Relaxed structures from a DFT study of interstitial H near the interface of amorphous Al2O3 on amorphous InGaZnO4

They can include metastable forms and reference structures, such as a clean host or a free molecule. Learned potentials proposed many of the starting structures, and made any amorphous part.

A periodic cell (Al52Ga20HIn20O158Zn20, charge +1), relaxed in r2SCAN:
271
Lattice="11 0 0 0 11 0 0 0 25.6374" pbc="T T T"
O 7.612 9.488 0.211
O 0.28 9.924 0.246
In 2.565 3.96 0.507
Ga 8.052 3.606 0.647
Zn 6.876 0.203 0.654
Zn 3.592 0.545 0.699
O 5.705 7.23 0.653
O 8.921 5.19 1.137
Ga 5.7 5.387 1.082
In 3.557 7.53 1.077
O 1.372 7.704 1.116
In 9.426 9.088 1.123
O 6.103 3.184 1.214
In 10.918 6.109 1.164
O 3.854 5.393 1.287
O 3.358 9.779 1.55
O 3.158 2.235 1.626
O 9.053 2.508 1.747
Zn 10.927 2.884 1.659
O 0.436 0.965 1.773
Zn 1.488 9.638 1.842
O 5.718 0.271 2.239
O 0.922 4.442 2.164
O 9.679 7.465 2.532
Ga 5.833 2.05 2.609
O 8.85 10.515 2.596
O 6.402 5.548 2.865
Zn 8.46 5.773 3.015
O 4.341 7.686 3.081
Ga 10.428 0.284 3.152
Ga 2.878 2.001 3.419
In 4.338 9.861 3.445
O 0.446 9.679 3.499
Zn 8.877 2.764 3.667
O 1.129 6.68 3.677
O 7.166 1.955 3.878
O 4.631 2.651 3.892
Zn 5.035 4.662 4.013
Ga 1.366 4.835 3.961
Ga 10.798 7.917 3.963
O 2.932 0.314 4.082
O 1.649 2.963 4.333
O 9.345 4.492 4.282
Zn 2.938 7.09 4.299
In 6.077 7.321 4.313
In 7.526 10.873 4.331
O 6.11 9.389 4.404
O 10.126 1.391 4.584
O 3.235 5.146 4.554
O 7.968 6.872 5.021
Zn 1.667 10.142 5.022
O 3.045 8.812 5.141
Ga 5.739 2.355 5.538
O 6.213 4.162 5.539
Zn 0.132 2.86 5.657
O 8.859 10.069 5.72
O 10.708 8.046 5.753
O 0.851 4.844 5.866
In 8.293 4.962 5.994
O 6.647 0.869 6.061
O 5.088 6.777 6.118
In 2.793 3.993 6.355
O 4.131 2.273 6.564
Zn 0.329 6.468 6.733
In 8.752 8.193 6.691
O 0.939 10.686 6.74
In 9.878 0.475 6.829
In 3.947 8.262 6.964
Zn 2.752 0.861 7.106
O 9.716 2.596 7.081
O 1.494 2.483 7.167
Zn 5.65 5.352 7.388
O 9.446 6.219 7.395
O 4.196 10.351 7.365
O 1.825 7.587 7.59
O 7.423 4.42 7.822
O 7.023 8.757 7.812
In 6.402 10.792 7.79
Ga 0.876 9.188 7.856
O 3.983 4.47 8.01
O 8.431 0.381 8.408
In 8.052 2.546 8.546
Ga 4.368 2.683 8.533
O 10.16 8.877 8.457
O 6.035 1.874 8.65
In 0.242 3.052 8.775
Zn 8.537 5.512 9.039
O 3.308 1.141 9.106
O 4.213 8.273 9.091
O 10.917 1.036 9.33
O 5.921 6.066 9.283
O 1.952 9.702 9.341
Ga 3.868 10.164 9.266
Zn 2.251 7.534 9.574
O 9.459 3.83 9.656
In 6.318 8.106 9.669
O 5.661 10.39 9.915
Zn 1.607 0.5 10.008
O 1.666 3.892 10.012
Ga 9.986 7.919 10.059
O 8.315 7.07 10.218
Ga 4.683 5.25 10.342
In 9.359 0.194 10.41
O 4.51 3.383 10.384
O 0.47 6.912 10.375
Zn 5.991 1.375 10.569
O 7.924 1.723 10.662
O 3.18 6.353 10.78
Ga 2.848 2.987 11.186
O 9.742 9.349 11.254
O 2.123 1.371 11.619
In 1.192 5.318 11.602
In 9.152 3.03 11.703
O 3.41 9.342 11.78
O 5.411 5.894 12.023
Zn 7.495 6.349 11.971
Ga 4.218 7.481 11.962
O 5.916 8.429 11.979
O 5.17 1.214 12.272
O 10.981 3.626 12.297
Zn 5.062 10.302 12.285
O 10.067 0.992 12.433
O 8.117 4.64 12.458
O 2.795 4.172 12.573
Ga 0.86 1.247 12.919
Ga 9.803 8.929 13.055
O 8.309 7.766 13.24
Ga 2.294 9.133 13.266
Zn 4.345 4.843 13.416
O 0.546 8.284 13.379
O 3.239 7.373 13.489
O 0.538 5.612 13.619
Ga 5.952 2.004 13.689
O 7.818 2.192 13.75
Ga 6.692 8.449 13.788
O 1.488 10.756 13.83
O 5.873 3.809 14.021
Al 0.037 3.992 14.09
Al 7.722 4.083 14.081
O 6.279 10.208 14.057
O 0.71 2.337 14.365
O 9.506 10 14.52
Al 0.643 6.995 14.607
In 9.339 1.115 14.767
O 9.399 3.823 14.869
O 7.436 5.599 15.057
O 3.072 9.257 15.084
O 5.722 7.621 15.229
O 4.111 5.702 15.31
Al 3.619 7.528 15.299
O 5.344 1.455 15.389
O 10.2 7.277 15.568
Al 1.887 10.464 15.575
O 1.958 6.779 15.713
Al 6.21 10.935 15.668
O 3.044 3.382 15.763
Al 5.798 5.723 15.836
O 0.669 4.257 15.988
Al 2.45 5.05 16.033
Al 8.65 6.515 16.015
Al 9.806 9.018 15.986
Al 1.367 2.512 16.065
O 7.858 0.325 16.223
O 2.202 0.996 16.291
O 8.176 8.272 16.324
Al 4.582 2.774 16.382
O 0.423 9.716 16.361
O 10.488 1.893 16.558
Al 9.763 3.595 16.683
O 5.71 4.13 16.784
O 5.529 9.765 16.787
Al 6.506 8.232 16.927
O 8.042 2.852 17.241
O 8.923 5.192 17.195
O 3.942 7.685 17.253
O 6.633 6.402 17.389
Al 7.254 4.378 17.624
O 2.706 10.196 17.721
Al 7.884 1.188 17.769
O 2.511 5.226 17.808
Al 4.161 9.333 17.81
O 4.257 1.952 17.901
O 1.526 2.616 18.043
Al 2.605 1.069 18.129
Al 0.964 9.628 18.073
Al 2.717 6.896 18.293
O 10.31 3.564 18.501
O 1.365 7.98 18.519
O 6.462 0.559 18.623
Al 10.858 1.829 18.601
Al 1.163 4.338 18.63
O 10.187 9.14 18.602
O 6.766 8.523 18.701
O 0.834 0.259 18.83
O 9.278 0.885 18.817
O 0.131 5.786 18.881
Al 9.471 5.089 19.213
Al 7.211 6.819 19.155
O 7.491 4.743 19.349
Al 10.705 7.48 19.264
Al 5.078 1.527 19.432
O 8.949 6.863 19.355
O 4.541 9.351 19.592
Al 9.455 10.341 19.668
Al 6.363 9.98 19.753
O 3.292 0.919 19.884
O 3.476 6.769 19.901
O 1.914 4.298 20.316
O 5.954 6.388 20.343
O 5.982 2.779 20.448
O 0.41 1.992 20.467
O 7.956 10.239 20.513
Al 0.959 0.267 20.714
Al 4.849 7.785 20.703
O 5.494 0.329 20.83
Al 6.174 4.616 20.775
O 2.026 9.802 20.832
Al 3.727 10.472 20.929
O 9.84 4.769 20.956
Al 3.002 5.515 21.032
O 0.152 7.524 20.983
O 10.405 10.472 21.106
H 8.94 1.819 21.388
O 6.21 8.764 21.417
Al 1.345 3.061 21.456
O 4.406 4.585 21.619
Al 6.468 1.55 21.794
Al 0.186 5.855 21.791
Al 1.678 8.241 21.762
O 3.636 8.34 21.974
O 8.284 1.989 22.084
O 1.919 6.377 22.134
Al 7.551 9.633 22.124
O 7.217 4.885 22.313
O 1.004 0.513 22.536
O 2.723 2.478 22.482
Al 8.964 4.635 22.455
O 0.625 4.134 22.632
O 3.845 10.961 22.759
Al 4.159 3.402 22.918
Al 10.606 10.287 22.881
O 6.85 0.06 22.981
O 9.85 6.103 23.047
O 9.032 9.144 22.991
O 5.674 2.481 23.098
Al 2.467 0.898 23.318
O 0.74 8.885 23.278
O 4.985 6.447 23.557
Al 4.114 7.917 23.61
Al 6.53 5.774 23.723
Al 9.265 7.568 23.786
Al 5.285 10.794 23.768
Al 8.829 1.83 23.863
O 9.387 3.567 23.876
O 10.017 0.556 24.186
O 7.569 7.173 24.178
Al 0.128 3.934 24.285
O 5.327 9.109 24.279
O 4.068 3.461 24.693
O 2.803 8.048 24.744
O 2.163 0.595 24.988
Al 5.752 2.692 24.981
Al 1.029 8.402 25.02
O 7.577 2.041 25.104
O 6.599 4.63 25.099
O 5.23 0.857 25.199
O 0.977 5.149 25.214
Al 6.568 8.245 25.201
O 0.486 2.579 25.345
O 10.233 7.68 25.261
Al 0.454 0.75 25.537

A periodic cell (Al52Ga20HIn20O158Zn20, charge +1), relaxed in r2SCAN:
271
Lattice="11 0 0 0 11 0 0 0 25.6374" pbc="T T T"
O 7.581 9.479 0.232
O 0.305 9.912 0.236
Ga 8.298 3.767 0.339
In 2.576 3.938 0.497
O 5.694 7.141 0.618
Zn 6.981 0.266 0.693
Zn 3.576 0.54 0.703
Ga 5.688 5.274 1.101
O 8.962 5.342 1.107
In 3.575 7.494 1.088
O 1.397 7.717 1.143
In 9.429 9.092 1.059
O 5.86 3.223 1.171
In 10.955 6.142 1.2
O 3.836 5.368 1.324
O 3.098 2.206 1.645
O 9.092 2.663 1.604
O 3.36 9.793 1.576
O 0.419 0.969 1.742
Zn 10.994 2.889 1.651
Zn 1.483 9.639 1.851
O 0.933 4.466 2.188
O 5.818 0.287 2.328
O 8.799 10.614 2.444
O 9.648 7.548 2.543
Ga 5.798 2.115 2.578
O 6.391 5.547 2.874
Zn 8.445 5.824 2.978
Ga 10.375 0.3 3.089
O 4.302 7.685 3.087
Ga 2.842 2.027 3.442
Zn 8.857 2.877 3.513
O 0.404 9.727 3.496
In 4.279 9.869 3.479
O 1.049 6.713 3.704
O 7.17 2.076 3.81
O 4.595 2.678 3.894
Zn 4.983 4.691 3.994
Ga 1.336 4.87 3.982
Ga 10.738 7.983 3.983
O 2.902 0.347 4.12
In 7.38 10.919 4.125
O 9.355 4.55 4.261
Zn 2.873 7.116 4.277
In 6.03 7.316 4.304
O 1.628 3.002 4.369
O 6.035 9.381 4.441
O 10.107 1.468 4.48
O 3.2 5.187 4.575
O 7.93 6.886 4.998
Zn 1.611 10.196 5.038
O 2.963 8.834 5.123
Ga 5.694 2.416 5.516
O 6.169 4.218 5.534
O 8.77 10.057 5.465
Zn 0.115 2.958 5.667
O 10.652 8.126 5.782
O 6.563 0.879 5.928
O 0.841 4.911 5.902
In 8.277 4.978 5.969
O 5.051 6.827 6.13
In 2.778 4.053 6.399
In 9.762 0.548 6.475
O 4.119 2.329 6.594
In 8.659 8.238 6.594
Zn 0.277 6.533 6.747
O 0.821 10.753 6.724
In 3.865 8.294 6.941
O 9.7 2.633 7.013
Zn 2.709 0.936 7.124
O 1.474 2.529 7.184
O 4.118 10.402 7.315
Zn 5.641 5.394 7.373
O 9.392 6.3 7.392
O 1.735 7.685 7.608
In 6.329 10.819 7.663
O 7.409 4.433 7.795
O 7.022 8.812 7.792
Ga 0.799 9.295 7.886
O 3.991 4.516 8.038
O 8.417 0.411 8.123
In 8.066 2.548 8.493
O 6.059 1.871 8.631
Ga 4.397 2.716 8.553
O 10.099 9.044 8.609
In 0.232 3.045 8.812
Zn 8.514 5.515 9.026
O 3.307 1.177 9.139
O 4.176 8.328 9.052
Ga 3.852 10.225 9.223
O 5.921 6.115 9.267
O 1.93 9.768 9.346
O 10.928 1.114 9.55
O 9.411 3.799 9.63
Zn 2.244 7.614 9.577
In 6.29 8.149 9.652
O 5.676 10.39 9.812
O 1.712 3.887 9.987
In 9.337 10.908 9.962
Zn 1.619 0.509 10.143
Ga 9.978 7.891 10.118
O 8.308 7.065 10.223
Ga 4.685 5.282 10.328
O 4.553 3.414 10.376
O 0.484 6.922 10.367
Zn 6.09 1.269 10.543
O 8.044 1.484 10.575
O 3.193 6.411 10.759
Ga 2.893 2.986 11.171
O 9.754 9.362 11.285
In 1.25 5.335 11.567
O 2.173 1.398 11.721
In 9.161 2.84 11.684
O 3.378 9.372 11.819
Zn 7.513 6.265 11.948
O 5.429 5.929 12.009
Ga 4.217 7.512 11.968
O 5.89 8.485 11.951
O 5.221 1.227 12.237
O 10.933 3.709 12.155
O 8.123 4.53 12.398
Zn 5.009 10.331 12.362
O 2.853 4.222 12.508
O 10.13 1.124 12.778
Ga 0.952 1.299 13.076
Ga 9.796 8.909 13.073
O 8.299 7.726 13.207
Ga 2.285 9.14 13.314
Zn 4.351 4.892 13.42
O 0.556 8.265 13.396
O 3.256 7.368 13.505
Ga 5.93 2.046 13.682
O 0.655 5.573 13.659
Ga 6.691 8.434 13.746
O 7.787 2.199 13.796
Al 10.994 3.991 13.9
O 1.502 10.762 13.927
O 5.869 3.847 14.016
O 6.252 10.187 14.049
Al 7.75 4.067 14.059
O 0.984 2.609 14.347
Al 0.682 6.972 14.626
O 9.484 9.92 14.556
In 9.309 1.049 14.769
O 9.471 3.887 14.842
O 7.459 5.574 15.056
O 3.103 9.245 15.106
O 5.749 7.617 15.224
O 4.128 5.709 15.335
Al 3.646 7.522 15.318
O 5.316 1.456 15.373
O 10.224 7.225 15.565
Al 6.181 10.932 15.645
Al 1.927 10.438 15.662
Al 5.819 5.705 15.83
O 1.982 6.782 15.76
O 3.064 3.408 15.85
Al 8.678 6.473 16.017
Al 9.835 8.96 16.007
Al 1.387 2.539 16.105
Al 2.483 5.066 16.114
O 7.829 0.286 16.204
O 2.218 1.005 16.311
O 10.506 1.88 16.429
Al 4.593 2.763 16.411
O 0.697 4.271 16.386
O 8.211 8.221 16.358
O 0.444 9.664 16.394
Al 9.84 3.586 16.674
O 5.73 4.114 16.782
O 5.535 9.769 16.791
Al 6.526 8.235 16.913
O 8.044 2.809 17.249
O 8.922 5.151 17.206
O 3.979 7.684 17.291
O 6.635 6.399 17.395
Al 7.277 4.354 17.599
Al 7.921 1.135 17.741
O 2.715 10.165 17.703
Al 4.192 9.331 17.838
O 4.285 1.918 17.927
O 2.604 5.231 17.885
Al 2.601 1.039 18.149
O 1.526 2.543 18.11
Al 0.966 9.575 18.109
Al 2.764 6.898 18.341
O 10.272 3.487 18.527
Al 1.132 4.327 18.49
O 1.388 7.944 18.581
O 10.195 9.083 18.628
O 6.504 0.544 18.652
Al 10.883 1.797 18.713
O 6.789 8.553 18.696
O 9.317 0.81 18.77
O 0.857 0.197 18.867
O 0.104 5.751 18.857
Al 7.221 6.855 19.124
Al 9.47 5.034 19.225
Al 10.702 7.427 19.292
Al 5.077 1.403 19.43
O 7.441 4.678 19.351
O 8.937 6.811 19.368
O 4.57 9.365 19.632
Al 9.482 10.305 19.691
H 6.961 2.898 19.84
Al 6.403 9.971 19.812
O 3.349 0.85 19.895
O 3.497 6.765 19.957
O 1.849 4.263 20.299
O 5.99 6.458 20.343
O 6.159 2.792 20.387
O 0.429 1.905 20.499
O 7.994 10.215 20.558
Al 0.961 0.191 20.755
Al 6.167 4.761 20.835
Al 4.847 7.792 20.753
O 5.585 0.394 20.892
O 2.044 9.741 20.851
O 9.782 4.694 20.956
Al 2.957 5.457 20.998
O 0.12 7.448 21.02
Al 3.729 10.423 20.984
O 10.433 10.373 21.13
Al 1.305 3.032 21.452
O 4.417 4.515 21.53
O 6.208 8.799 21.456
Al 0.091 5.765 21.822
Al 1.664 8.162 21.785
Al 6.65 1.537 21.93
O 3.631 8.306 22.014
O 1.881 6.274 22.145
Al 7.603 9.592 22.167
O 8.279 2.309 22.28
O 7.209 4.872 22.314
Al 8.9 4.222 22.42
O 2.704 2.473 22.475
O 1.024 0.447 22.565
O 0.471 3.999 22.648
O 3.875 10.941 22.77
Al 4.152 3.385 22.904
Al 10.623 10.235 22.911
O 6.95 0.048 23.046
O 9.069 9.069 23.022
O 5.627 2.428 23.082
O 9.799 5.932 23.097
Al 2.486 0.882 23.321
O 0.771 8.834 23.288
O 5.021 6.392 23.493
Al 4.143 7.863 23.633
Al 6.584 5.76 23.734
Al 9.291 7.451 23.784
Al 5.321 10.774 23.79
Al 8.775 1.765 23.916
O 10.025 0.536 24.215
O 9.34 3.558 24.211
O 7.581 7.165 24.2
Al 0.128 3.957 24.344
O 5.349 9.075 24.272
O 4.074 3.485 24.667
O 2.831 7.992 24.763
O 2.181 0.558 24.982
Al 5.729 2.651 25.011
Al 1.056 8.374 25.027
O 6.7 4.592 25.091
O 5.206 0.821 25.222
O 7.518 1.956 25.173
O 1.008 5.172 25.23
O 10.273 7.657 25.248
Al 6.573 8.217 25.231
O 0.607 2.589 25.347
Al 0.475 0.748 25.52

A periodic cell (Al52Ga20HIn20O158Zn20, charge +1), relaxed in r2SCAN:
271
Lattice="11 0 0 0 11 0 0 0 25.6374" pbc="T T T"
O 7.664 9.481 0.194
O 0.416 9.928 0.31
In 2.649 4.003 0.484
Zn 6.921 0.196 0.641
O 5.793 7.265 0.647
Zn 3.625 0.607 0.655
Ga 8.034 3.585 0.848
In 3.655 7.575 1.037
Ga 5.758 5.424 1.051
O 1.469 7.67 1.105
In 9.467 9.103 1.131
O 8.97 5.165 1.165
In 10.986 6.12 1.208
O 6.124 3.213 1.252
O 3.914 5.438 1.254
O 3.414 9.828 1.497
O 3.184 2.283 1.614
Zn 10.878 2.954 1.643
O 0.463 1.045 1.777
O 9.039 2.508 1.947
Zn 1.571 9.595 1.895
O 5.757 0.286 2.224
O 0.948 4.44 2.191
O 9.716 7.471 2.547
Ga 5.857 2.051 2.629
O 8.896 10.527 2.602
O 6.437 5.566 2.858
Zn 8.5 5.799 3.048
Ga 10.466 0.327 3.146
O 4.37 7.721 3.058
Ga 2.888 2.023 3.403
In 4.385 9.892 3.411
O 0.475 9.698 3.5
O 1.141 6.693 3.677
Zn 8.885 2.767 3.841
O 7.157 1.956 3.935
O 4.641 2.659 3.892
O 2.947 0.318 4.023
Zn 5.065 4.668 4.007
Ga 1.387 4.846 3.978
Ga 10.819 7.941 3.985
O 9.371 4.524 4.332
Zn 2.961 7.109 4.265
In 6.095 7.335 4.309
O 1.688 2.973 4.364
O 6.141 9.402 4.39
In 7.566 10.874 4.355
O 3.261 5.166 4.543
O 10.169 1.377 4.628
O 7.984 6.892 5.028
Zn 1.709 10.167 5.019
O 3.074 8.823 5.126
Ga 5.755 2.35 5.545
O 6.222 4.165 5.546
Zn 0.16 2.866 5.68
O 8.89 10.075 5.742
O 10.727 8.053 5.773
O 0.877 4.852 5.875
In 8.292 4.991 6.022
O 6.654 0.858 6.083
O 5.11 6.786 6.115
In 2.817 3.989 6.343
O 4.141 2.266 6.565
Zn 0.337 6.464 6.744
In 8.765 8.204 6.711
O 0.971 10.685 6.738
In 9.912 0.477 6.866
In 3.953 8.261 6.958
Zn 2.757 0.862 7.122
O 9.72 2.605 7.087
O 1.508 2.491 7.181
Zn 5.652 5.357 7.392
O 9.456 6.23 7.418
O 4.196 10.347 7.373
O 1.839 7.581 7.587
O 7.423 4.425 7.837
O 7.029 8.755 7.824
Ga 0.888 9.18 7.844
In 6.399 10.787 7.806
O 3.99 4.468 8.01
O 8.428 0.379 8.41
In 8.048 2.543 8.546
Ga 4.367 2.681 8.538
O 10.171 8.884 8.458
O 6.031 1.874 8.655
In 0.241 3.054 8.779
O 3.308 1.138 9.113
Zn 8.541 5.506 9.058
O 4.213 8.264 9.089
O 10.914 1.018 9.286
O 5.92 6.063 9.289
O 1.951 9.695 9.341
Ga 3.864 10.152 9.273
Zn 2.251 7.524 9.571
O 9.458 3.823 9.664
In 6.316 8.101 9.677
O 5.655 10.385 9.922
Zn 1.599 0.496 9.998
O 1.658 3.893 10.018
Ga 9.987 7.915 10.055
O 8.314 7.067 10.224
Ga 4.679 5.246 10.341
In 9.355 0.19 10.398
O 4.5 3.381 10.39
O 0.467 6.904 10.369
Zn 5.984 1.373 10.572
O 7.912 1.721 10.655
O 3.173 6.34 10.777
Ga 2.838 2.983 11.188
O 9.728 9.343 11.244
O 2.104 1.368 11.612
In 1.175 5.311 11.607
In 9.138 3.018 11.704
O 3.394 9.332 11.772
O 5.401 5.887 12.026
Zn 7.487 6.342 11.975
Ga 4.204 7.473 11.959
O 5.898 8.424 11.979
O 5.15 1.206 12.269
O 10.974 3.602 12.301
Zn 5.045 10.295 12.282
O 10.05 0.978 12.386
O 8.105 4.629 12.457
O 2.771 4.159 12.584
Ga 0.83 1.24 12.9
Ga 9.777 8.929 13.043
O 8.288 7.762 13.238
Ga 2.266 9.12 13.25
Zn 4.329 4.834 13.407
O 0.515 8.275 13.373
O 3.209 7.359 13.475
O 0.487 5.604 13.61
Ga 5.937 1.988 13.686
O 7.805 2.176 13.747
Ga 6.67 8.442 13.788
O 1.455 10.743 13.808
O 5.854 3.794 14.012
Al -0.001 3.98 14.093
Al 7.697 4.073 14.077
O 6.261 10.202 14.057
O 0.615 2.29 14.374
O 9.475 10.002 14.506
Al 0.6 6.986 14.601
In 9.328 1.115 14.778
O 9.363 3.816 14.876
O 7.402 5.587 15.052
O 3.034 9.243 15.067
O 5.685 7.61 15.218
O 4.078 5.688 15.298
Al 3.584 7.516 15.286
O 5.325 1.447 15.384
O 10.16 7.267 15.565
Al 1.842 10.444 15.554
O 3.003 3.361 15.743
O 1.924 6.766 15.696
Al 6.191 10.929 15.669
Al 5.762 5.707 15.827
O 0.639 4.242 15.964
Al 2.417 5.035 16.013
Al 8.609 6.506 16.015
Al 9.761 9.01 15.969
Al 1.322 2.497 16.062
O 7.841 0.312 16.235
O 2.142 0.974 16.275
O 8.131 8.268 16.303
O 0.38 9.698 16.345
Al 4.539 2.753 16.372
O 10.444 1.885 16.581
Al 9.719 3.583 16.69
O 5.664 4.113 16.782
O 5.489 9.761 16.775
Al 6.462 8.225 16.91
O 8.005 2.846 17.239
O 8.89 5.184 17.197
O 3.904 7.678 17.238
O 6.604 6.39 17.374
Al 7.208 4.366 17.624
O 2.659 10.174 17.702
Al 7.849 1.185 17.776
O 2.474 5.22 17.785
Al 4.124 9.327 17.799
O 4.187 1.904 17.869
O 1.489 2.606 18.025
Al 2.544 1.037 18.112
Al 0.919 9.61 18.057
Al 2.676 6.889 18.279
O 10.278 3.565 18.508
O 1.323 7.97 18.525
O 6.422 0.571 18.623
Al 10.837 1.83 18.607
Al 1.142 4.33 18.627
O 10.153 9.136 18.597
O 6.725 8.523 18.678
O 0.785 0.239 18.818
O 9.236 0.919 18.863
O 0.112 5.782 18.9
Al 7.176 6.825 19.136
Al 9.442 5.106 19.185
O 7.447 4.725 19.346
O 8.912 6.865 19.317
Al 10.67 7.478 19.283
Al 4.983 1.514 19.413
O 4.505 9.35 19.578
Al 6.334 9.978 19.747
Al 9.452 10.345 19.668
O 3.216 0.882 19.878
O 3.431 6.773 19.884
O 1.932 4.268 20.276
O 5.898 6.397 20.29
O 5.759 2.822 20.392
O 0.418 1.981 20.452
O 7.943 10.223 20.478
Al 0.952 0.254 20.716
H 8.674 1.858 20.728
Al 6.036 4.633 20.722
Al 4.817 7.792 20.673
O 5.441 0.334 20.811
O 1.996 9.769 20.843
Al 3.695 10.448 20.944
O 9.756 4.811 20.958
Al 2.95 5.522 21.018
O 0.064 7.503 21.02
O 10.396 10.457 21.109
Al 1.382 3.036 21.432
O 6.199 8.771 21.386
O 8.168 2.263 21.454
Al 6.451 1.583 21.711
O 4.356 4.65 21.654
Al 0.118 5.807 21.814
Al 1.639 8.208 21.77
Al 8.666 3.948 21.998
O 3.638 8.335 21.965
O 1.876 6.378 22.108
Al 7.572 9.619 22.099
O 7.13 4.81 22.204
O 2.775 2.464 22.434
O 1.003 0.499 22.544
O 0.66 4.103 22.577
O 3.839 10.953 22.8
O 6.899 0.115 22.879
Al 4.188 3.404 22.9
Al 10.594 10.242 22.882
O 9.042 9.048 22.955
O 5.731 2.502 23.075
Al 2.463 0.933 23.311
O 10.163 5.985 23.339
O 0.748 8.865 23.302
O 9.264 3.489 23.583
O 5.108 6.505 23.577
Al 4.195 7.954 23.583
Al 6.624 5.726 23.669
Al 5.357 10.842 23.724
Al 9.38 7.487 23.802
Al 10.837 4.311 24.091
O 7.677 7.098 24.172
O 5.433 9.144 24.226
O 10.035 0.351 24.26
Al 9.285 1.935 24.429
O 4.121 3.466 24.675
O 2.878 8.093 24.723
O 2.125 0.895 25.01
Al 5.842 2.735 24.956
Al 1.093 8.414 25.038
O 6.622 4.6 25.077
Al 6.656 8.223 25.134
O 5.3 0.892 25.174
O 7.705 2.041 25.25
O 10.788 2.526 25.277
O 0.962 4.984 25.273
O 10.287 7.715 25.324
Al 0.443 0.737 25.58
